Relaxed surfaces of Na3AlNb2O6 (R-3m)

Miller indices refer to the conventional cell with roughly a = 2.9 Å, c = 50.5 Å. A slab's termination, or an adsorbate's site, needn't be the most stable one. Unless it was free, the lattice is the bulk crystal's, which may come from another functional.

A (0001) slab (2 Al, 6 Na, 4 Nb and 12 O atoms), relaxed in r2SCAN:
24
Lattice="2.932 0 0 0 5.0783 0 0 0 31.6111" pbc="T T F"
Na 0 5.062 7.559
O 1.466 0.829 9.011
O 0 3.403 9.052
Nb 0 1.699 10.283
Nb 1.466 4.223 10.314
O 1.466 0.853 11.598
O 0 3.38 11.614
Na 0 0.004 13.182
Na 1.466 2.536 13.187
O 0 1.692 14.818
O 1.466 4.232 14.817
Al 1.466 0.846 15.806
Al 0 3.386 15.806
O 0 0 16.793
O 1.466 2.539 16.794
Na 0 1.689 18.429
Na 1.466 4.235 18.425
O 1.466 0.839 20.013
O 0 3.391 19.997
Nb 1.466 2.548 21.297
Nb 0 5.072 21.328
O 1.466 0.864 22.6
O 0 3.368 22.559
Na 0 1.709 24.053

A (0001) slab (1 Al, 3 Na, 2 Nb and 6 O atoms), relaxed in r2SCAN with the first 6 atoms held:
12
Lattice="2.932 0 0 -1.466 2.5392 0 0 0 30.033" pbc="T T F"
O 1.466 0.846 11.607
Na 0 0 13.185
O 0 1.693 14.818
Al 1.466 0.846 15.806
O 0 0 16.793
Na 0 1.693 18.426
Na 0 0 7.403
O 1.466 0.846 8.982
Nb 0 1.693 10.299
O 1.466 0.846 19.995
Nb 0 0 21.321
O 1.466 0.846 22.464

A (10-14) slab (5 Al, 15 Na, 10 Nb and 30 O atoms), relaxed in r2SCAN:
60
Lattice="2.932 0 0 0 17.129 0 0 0 29.2366" pbc="T T F"
Nb 0 1.6 7.516
O 1.466 3.031 7.991
Na 0 4.837 8.358
O 1.466 0.429 8.465
O 1.466 6.496 9.17
Na 0 16.026 9.476
Nb 1.466 2.037 9.929
Al 0 7.439 9.896
O 1.466 8.667 10.365
O 0 3.454 10.516
Na 0 10.499 10.599
O 1.466 14.753 10.749
O 0 0.918 10.982
Na 1.466 5.122 11.066
O 1.466 12.208 11.259
O 0 6.883 11.647
Nb 0 13.629 11.747
Na 1.466 16.623 12.063
Al 1.466 8.074 12.222
Nb 0 2.498 12.445
O 0 9.194 12.793
O 1.466 3.935 13.033
Na 1.466 10.972 13.175
O 0 15.233 13.191
O 1.466 1.376 13.513
Na 0 5.648 13.58
O 0 12.715 13.688
O 1.466 7.42 14.027
Nb 1.466 14.142 14.276
Na 0 0 14.618
Al 0 8.564 14.618
Nb 1.466 2.987 14.96
O 1.466 9.709 15.21
O 0 4.414 15.549
Na 0 11.48 15.656
O 1.466 15.753 15.724
O 0 1.896 16.046
Na 1.466 6.157 16.062
O 1.466 13.194 16.204
O 0 7.935 16.443
Nb 0 14.631 16.792
Al 1.466 9.055 17.015
Na 1.466 0.506 17.174
Nb 0 3.5 17.489
O 0 10.246 17.59
O 1.466 4.921 17.978
Na 1.466 12.007 18.171
O 0 16.211 18.255
O 1.466 2.376 18.488
Na 0 6.63 18.637
O 0 13.675 18.721
O 1.466 8.462 18.871
Al 0 9.69 19.34
Nb 1.466 15.092 19.308
Na 0 1.103 19.761
O 1.466 10.633 20.067
O 1.466 16.7 20.771
Na 0 12.292 20.879
O 1.466 14.097 21.246
Nb 0 15.529 21.721

A (10-17) slab (5 Al, 15 Na, 10 Nb and 30 O atoms), relaxed in r2SCAN with the first 21 atoms held:
60
Lattice="2.932 0 0 -1.466 17.8057 0 0 0 27.1178" pbc="T T F"
O 0 7.159 11.634
Na 1.466 8.98 11.889
Nb 0 0.47 12.199
O 0 10.749 12.162
Na 0 15.271 12.362
Nb 1.466 12.266 12.524
O 1.466 1.987 12.561
Na 0 3.756 12.835
O 1.466 5.578 13.089
O 0 17.322 13.433
Al 0 6.791 13.559
O 1.466 14.064 13.685
O 1.466 8.004 14.028
Na 0 9.825 14.283
Nb 1.466 1.315 14.593
O 1.466 11.594 14.556
Na 1.466 16.116 14.756
Nb 0 13.111 14.919
O 0 2.832 14.956
Na 1.466 4.601 15.229
O 0 6.422 15.484
Na 0 13.357 7.482
Nb 1.466 16.606 7.454
O 1.466 0.296 7.695
Na 0 2.168 7.833
O 1.466 3.969 8.407
O 0 15.602 8.62
O 1.466 12.352 8.936
Al 0 5.009 8.995
O 1.466 6.292 9.294
Na 0 8.141 9.354
O 1.466 9.918 9.813
Nb 0 17.434 9.785
Na 1.466 14.394 9.939
O 0 1.125 10.143
Nb 0 11.383 10.099
Na 1.466 2.864 10.45
O 0 4.71 10.805
O 1.466 16.478 11.02
Al 1.466 5.975 11.215
O 0 13.181 11.282
O 0 0.413 15.84
Al 1.466 7.594 15.902
O 0 14.879 16.144
O 0 8.864 16.316
Na 1.466 10.687 16.669
O 0 12.424 16.948
Nb 0 2.244 17.044
O 1.466 3.713 17.281
Nb 1.466 13.898 17.34
Na 0 17.067 17.456
Na 0 5.434 17.792
O 1.466 7.273 17.819
O 1.466 1.361 18.068
Al 0 8.541 18.122
O 1.466 15.634 18.599
O 1.466 9.579 18.719
Na 0 11.305 19.318
O 1.466 13.147 19.403
Nb 0 14.62 19.686

A (1 0 -1 10) slab (5 Al, 15 Na, 10 Nb and 30 O atoms), relaxed in r2SCAN:
60
Lattice="2.932 0 0 0 18.8036 0 0 0 25.4921" pbc="T T F"
O 0 9.614 7.467
Nb 1.466 15.023 7.726
Na 1.466 18.365 7.69
Na 0 11.76 7.817
O 0 16.526 7.815
O 0 1.356 8.061
Na 1.466 5.579 8.345
Al 1.466 2.461 8.509
O 0 3.764 8.631
O 0 7.377 8.579
Nb 1.466 8.868 8.609
O 0 14.136 8.968
O 1.466 10.86 9.54
Nb 0 16.082 9.971
O 1.466 17.6 10.172
Na 0 0.545 10.251
O 1.466 2.394 10.345
Na 1.466 13.045 10.367
Al 0 3.702 10.576
Na 0 6.747 10.731
O 1.466 8.59 10.749
O 1.466 4.93 10.824
Nb 0 10.124 10.904
O 1.466 15.268 11.295
O 0 12.063 11.866
Nb 1.466 17.186 12.286
Na 1.466 1.729 12.531
O 0 3.564 12.491
O 0 18.722 12.475
Al 1.466 4.83 12.746
Na 0 14.232 12.746
O 0 6.096 13.002
Na 1.466 7.931 12.961
O 0 9.742 13.017
Nb 1.466 11.278 13.206
O 0 16.401 13.626
O 1.466 13.196 14.197
Nb 0 18.34 14.588
O 1.466 1.07 14.743
O 1.466 4.73 14.668
Na 0 2.913 14.761
Al 0 5.958 14.916
O 1.466 7.266 15.147
Na 1.466 15.419 15.125
Na 0 9.115 15.241
O 1.466 10.864 15.32
Nb 0 12.382 15.521
O 1.466 17.604 15.953
O 0 14.328 16.525
Nb 1.466 0.792 16.883
O 0 2.283 16.913
O 0 5.896 16.861
Al 1.466 7.199 16.983
Na 1.466 4.081 17.148
O 0 8.304 17.432
O 0 11.938 17.677
Na 0 16.704 17.675
Na 1.466 10.099 17.802
Nb 1.466 13.441 17.766
O 0 0.046 18.025
